Relaxed surfaces of ScWB4 (Pbam)

Miller indices refer to the conventional cell with roughly a = 5.9 Å, b = 11.4 Å, c = 3.5 Å. A slab's termination, or an adsorbate's site, needn't be the most stable one. Unless it was free, the lattice is the bulk crystal's, which may come from another functional.

A (211) slab (80 B, 20 Sc and 20 W atoms), relaxed in r2SCAN:
120
Lattice="9.2042 0 0 2.7003 11.605 0 0 0 24.9796" pbc="T T F"
B 3.554 5.501 7.53
B 3.637 7.127 7.57
B 11.811 11.53 7.619
B 7.619 7.398 7.728
B 6.979 11.368 7.745
B 4.051 1.433 7.792
B 7.928 5.771 7.761
W 5.738 6.266 7.846
B 2.938 8.564 7.828
W 2.176 0.313 7.872
Sc 10.355 6.862 7.922
Sc 6.911 1.123 7.982
B 8.74 3.015 8.086
B 4.557 4.35 8.199
B 3.505 10.167 8.186
B 9.518 1.547 8.32
Sc 2.284 3.235 8.363
Sc 5.923 9.181 8.377
W 10.465 9.837 8.35
B 4.96 2.653 8.507
B 9.029 4.656 8.48
B 8.538 8.61 8.482
B 8.235 10.477 8.463
W 6.816 4.005 8.576
W 3.308 5.829 9.741
B 1.639 1.155 9.802
B 10.189 5.14 9.765
B 5.254 7.08 9.834
B 4.591 10.893 9.776
B 9.262 11.149 9.837
B 5.584 5.41 9.904
B 9.751 8.259 9.914
W 11.635 11.536 9.901
B 6.224 2.489 10.104
Sc 4.216 0.636 10.154
Sc 7.855 6.439 10.169
B 10.505 6.799 10.462
Sc 3.312 8.757 10.542
B 6.971 1.063 10.634
Sc 8.859 2.885 10.608
W 4.337 3.622 10.564
W 7.887 9.424 10.577
B 10.194 9.816 10.622
B 1.993 4.038 10.688
B 6.546 4.219 10.779
B 5.93 8.235 10.847
B 5.621 10.008 10.799
B 2.354 2.312 10.854
B 2.909 4.944 11.925
B 2.531 6.662 11.852
B 8.187 0.707 11.986
B 11.163 10.508 11.956
B 7.539 4.682 12.109
W 9.791 5.314 12.093
B 6.595 10.705 12.087
W 8.922 11.093 12.13
B 3.581 2.149 12.215
B 7.136 7.854 12.182
Sc 1.583 0.212 12.31
Sc 5.239 6.044 12.269
Sc 6.172 2.463 12.711
Sc 9.828 8.296 12.67
B 4.274 0.653 12.798
B 7.829 6.358 12.764
W 5.189 9.02 12.85
W 1.62 3.193 12.887
B 3.872 3.826 12.87
B 7.516 9.408 12.892
B 3.224 7.801 12.993
B 2.948 9.604 13.024
B 8.88 1.845 13.128
B 8.501 3.563 13.055
B 5.481 0.273 14.133
B 9.057 6.195 14.126
B 4.865 4.289 14.2
B 8.49 10.104 14.18
B 9.418 4.469 14.292
B 4.44 7.445 14.346
W 7.073 4.885 14.416
Sc 2.551 5.622 14.372
B 3.917 10.296 14.358
W 6.224 10.688 14.403
Sc 10.799 11.356 14.437
B 0.906 1.708 14.517
Sc 3.556 2.069 14.81
Sc 7.195 7.872 14.826
B 5.186 6.018 14.875
B 1.66 0.249 15.065
B 6.157 1.427 15.145
B 5.827 3.098 15.075
W 2.476 8.577 15.078
B 4.85 8.964 15.143
W 8.103 2.679 15.239
B 1.222 3.368 15.214
B 9.771 7.352 15.178
B 9.52 9.219 15.204
W 4.595 4.502 16.403
B 2.381 3.851 16.5
B 6.451 5.855 16.472
B 5.876 9.635 16.516
B 5.573 11.502 16.498
Sc 9.127 5.273 16.616
W 3.646 10.276 16.629
Sc 8.188 10.931 16.602
B 1.893 6.961 16.659
B 6.853 4.158 16.78
B 10.607 9.946 16.793
B 2.671 5.492 16.894
Sc 4.5 7.385 16.998
Sc 1.056 1.646 17.058
W 5.673 2.241 17.133
W 9.235 8.195 17.107
B 3.482 2.736 17.219
B 7.36 7.074 17.188
B 7.132 8.745 17.235
B 11.173 11.548 17.152
B 3.792 1.109 17.252
B 7.773 1.381 17.41
B 7.857 3.007 17.45
B 2.3 8.583 17.361

A (110) slab (32 B, 8 Sc and 8 W atoms), relaxed in r2SCAN:
48
Lattice="3.5252 0 0 0 12.8277 0 0 0 25.2135" pbc="T T F"
B 1.763 5.356 7.548
Sc 0 7.217 7.606
B 1.763 3.664 7.921
B 1.763 9.034 8.251
W 0 4.572 8.75
Sc 0 1.553 8.968
B 1.763 10.713 9.012
B 1.763 12.558 8.96
B 1.763 6.14 9.172
B 1.763 7.792 9.497
B 1.763 3.255 9.61
W 0 9.31 9.587
W 0 11.771 10.103
B 1.763 4.908 10.385
B 1.763 0.385 10.611
B 1.763 10.339 10.834
B 1.763 2.058 10.917
W 0 3.592 11.129
B 1.763 8.62 11.121
Sc 0 6.633 11.151
B 1.763 11.829 11.754
B 1.763 4.771 12.106
Sc 0 0.875 12.501
B 1.763 2.99 12.52
B 1.763 7.927 12.694
Sc 0 10.041 12.713
B 1.763 6.146 13.107
B 1.763 11.916 13.46
B 1.763 2.296 14.093
Sc 0 4.284 14.063
W 0 7.324 14.085
B 1.763 8.858 14.296
B 1.763 0.577 14.38
B 1.763 10.532 14.603
B 1.763 6.009 14.828
W 0 11.974 15.111
W 0 1.607 15.626
B 1.763 7.662 15.604
B 1.763 3.125 15.716
B 1.763 4.777 16.041
B 1.763 0.204 16.201
Sc 0 9.363 16.245
B 1.763 11.186 16.253
W 0 6.345 16.464
B 1.763 1.882 16.963
B 1.763 7.253 17.293
Sc 0 3.7 17.608
B 1.763 5.561 17.665

A (010) slab (16 B, 4 Sc and 4 W atoms), relaxed in r2SCAN:
24
Lattice="3.5252 0 0 0 5.9168 0 0 0 25.0661" pbc="T T F"
B 1.763 0.078 7.571
B 1.763 1.787 7.622
Sc 0 3.627 8.112
W 0 0.774 8.603
B 1.763 5.185 9.092
B 1.763 2.169 9.385
B 1.763 3.717 10.042
B 1.763 0.679 10.28
W 0 5.122 10.648
Sc 0 2.182 11.371
B 1.763 4.168 11.82
B 1.763 0.099 11.928
B 1.763 3.057 13.138
B 1.763 1.209 13.246
Sc 0 5.14 13.695
W 0 2.164 14.419
B 1.763 3.638 14.786
B 1.763 0.758 15.024
B 1.763 5.127 15.681
B 1.763 2.226 15.974
W 0 3.732 16.463
Sc 0 0.668 16.954
B 1.763 4.745 17.444
B 1.763 3.037 17.495
